Relaxed structures from a DFT study of ZrCl4 adsorbed on bare InP(110)

They can include metastable forms and reference structures, such as a clean host or a free molecule. Learned potentials proposed many of the starting structures, and made any amorphous part.

A slab (Cl4In30P30Zr), relaxed in r2SCAN+rVV10 with the first 24 atoms held:
65
Lattice="12.4857 0 0 0 11.7716 0 0 0 30" pbc="T T F"
P 2.082 1.655 5
P 6.243 1.657 5.001
P 10.404 1.655 5
P 2.081 7.543 5.002
P 6.243 7.545 5.001
P 10.405 7.543 5.002
In 0 0.414 5.651
In 4.163 0.413 5.651
In 8.323 0.413 5.651
In 0 6.3 5.651
In 4.162 6.301 5.651
In 8.323 6.301 5.651
In 2.083 2.927 7.23
In 6.243 2.928 7.231
In 10.403 2.927 7.23
In 2.08 8.813 7.234
In 6.243 8.815 7.232
In 10.406 8.813 7.234
P 0 4.403 7.308
P 4.162 4.407 7.311
P 8.323 4.407 7.311
P 0 10.293 7.313
P 4.161 10.292 7.313
P 8.325 10.292 7.313
In 0 0.014 9.403
In 4.17 0.038 9.372
In 8.326 0.007 9.396
P 2.078 1.518 9.389
P 6.255 1.513 9.381
P 10.404 1.506 9.389
In 4.176 5.895 9.384
In 8.321 5.875 9.402
In 12.466 5.879 9.402
P 2.074 7.368 9.378
P 6.25 7.393 9.397
P 10.397 7.387 9.386
P 4.161 4.359 11.433
In 2.109 8.92 11.414
P 4.19 10.342 11.433
P 8.317 4.367 11.472
P 12.468 4.383 11.479
In 6.243 8.838 11.538
In 10.406 8.823 11.522
P 8.328 10.305 11.483
P 12.481 10.317 11.494
In 2.06 2.886 11.581
In 6.238 2.862 11.579
In 10.402 2.874 11.58
In 4.364 6.205 13.084
In 8.334 6.277 13.096
In 8.308 0.406 13.187
In 12.352 6.224 13.187
In 0.018 0.336 13.307
In 4.104 0.301 13.294
P 2.13 7.363 13.492
P 6.209 1.619 13.808
P 10.398 1.634 13.815
P 2.071 1.69 13.802
P 6.293 7.568 13.797
P 10.357 7.586 13.769
Cl 3.756 10.113 15.111
Cl 0.226 10.366 15.594
Zr 1.864 8.601 15.785
Cl 0.294 6.84 16.296
Cl 3.127 8.104 17.693

A slab (Cl4In30P30Zr), relaxed in r2SCAN+rVV10 with the first 24 atoms held:
65
Lattice="12.4857 0 0 0 11.7716 0 0 0 30" pbc="T T F"
P 2.082 1.655 5
P 6.243 1.657 5.001
P 10.404 1.655 5
P 2.081 7.543 5.002
P 6.243 7.545 5.001
P 10.405 7.543 5.002
In 0 0.414 5.651
In 4.163 0.413 5.651
In 8.323 0.413 5.651
In 0 6.3 5.651
In 4.162 6.301 5.651
In 8.323 6.301 5.651
In 2.083 2.927 7.23
In 6.243 2.928 7.231
In 10.403 2.927 7.23
In 2.08 8.813 7.234
In 6.243 8.815 7.232
In 10.406 8.813 7.234
P 0 4.403 7.308
P 4.162 4.407 7.311
P 8.323 4.407 7.311
P 0 10.293 7.313
P 4.161 10.292 7.313
P 8.325 10.292 7.313
In 4.162 0.019 9.371
In 8.326 0.003 9.405
In 12.483 0.004 9.405
P 2.078 1.505 9.389
P 6.246 1.506 9.39
P 10.404 1.505 9.396
In 4.162 5.931 9.368
In 8.345 5.884 9.4
In 12.464 5.882 9.397
P 2.051 7.38 9.374
P 6.272 7.382 9.373
P 10.405 7.415 9.411
P 4.161 10.136 11.315
P 4.162 4.477 11.435
In 2.122 2.985 11.494
In 6.201 2.984 11.497
P 8.325 4.402 11.49
P 12.483 4.402 11.489
P 0.016 10.317 11.511
P 8.307 10.317 11.512
In 10.404 2.919 11.553
In 2.044 8.738 11.562
In 6.278 8.738 11.562
In 10.404 8.838 11.583
In 4.163 0.093 13.053
In 8.324 0.412 13.221
In 12.482 0.412 13.22
In 0.004 6.297 13.165
In 8.319 6.298 13.166
In 4.161 6.196 13.299
P 2.206 1.598 13.637
P 6.116 1.6 13.643
P 10.404 1.694 13.831
P 2.078 7.538 13.805
P 6.244 7.538 13.805
P 10.404 7.541 13.794
Cl 4.16 4.367 15.304
Cl 4.157 11.186 15.612
Zr 4.15 1.944 15.814
Cl 2.346 2.005 17.298
Cl 5.941 2.003 17.313

A slab (Cl4In30P30Zr), relaxed in r2SCAN+rVV10 with the first 24 atoms held:
65
Lattice="12.4857 0 0 0 11.7716 0 0 0 30" pbc="T T F"
P 2.082 1.655 5
P 6.243 1.657 5.001
P 10.404 1.655 5
P 2.081 7.543 5.002
P 6.243 7.545 5.001
P 10.405 7.543 5.002
In 0 0.414 5.651
In 4.163 0.413 5.651
In 8.323 0.413 5.651
In 0 6.3 5.651
In 4.162 6.301 5.651
In 8.323 6.301 5.651
In 2.083 2.927 7.23
In 6.243 2.928 7.231
In 10.403 2.927 7.23
In 2.08 8.813 7.234
In 6.243 8.815 7.232
In 10.406 8.813 7.234
P 0 4.403 7.308
P 4.162 4.407 7.311
P 8.323 4.407 7.311
P 0 10.293 7.313
P 4.161 10.292 7.313
P 8.325 10.292 7.313
In 0 0.013 9.404
In 4.169 0.037 9.373
In 8.325 0.006 9.396
P 2.078 1.517 9.389
P 6.254 1.513 9.382
P 10.403 1.505 9.389
In 4.176 5.896 9.384
In 8.321 5.875 9.402
In 12.465 5.881 9.399
P 2.074 7.368 9.379
P 6.251 7.394 9.397
P 10.396 7.388 9.386
P 4.162 4.362 11.433
In 2.107 8.92 11.416
P 4.188 10.343 11.436
P 8.317 4.367 11.471
P 12.468 4.381 11.473
In 6.241 8.839 11.539
In 10.405 8.825 11.523
P 8.326 10.305 11.485
P 12.48 10.318 11.497
In 2.062 2.886 11.579
In 6.237 2.863 11.58
In 10.401 2.872 11.579
In 4.361 6.207 13.087
In 8.33 6.277 13.095
In 8.307 0.407 13.189
In 12.345 6.222 13.175
In 0.021 0.335 13.314
In 4.103 0.302 13.299
P 2.123 7.36 13.498
P 6.209 1.621 13.808
P 10.399 1.635 13.815
P 2.072 1.696 13.8
P 6.291 7.57 13.798
P 10.355 7.584 13.77
Cl 3.761 10.128 15.113
Cl 0.244 10.393 15.597
Zr 1.869 8.606 15.784
Cl 0.265 6.898 16.331
Cl 3.178 8.066 17.649
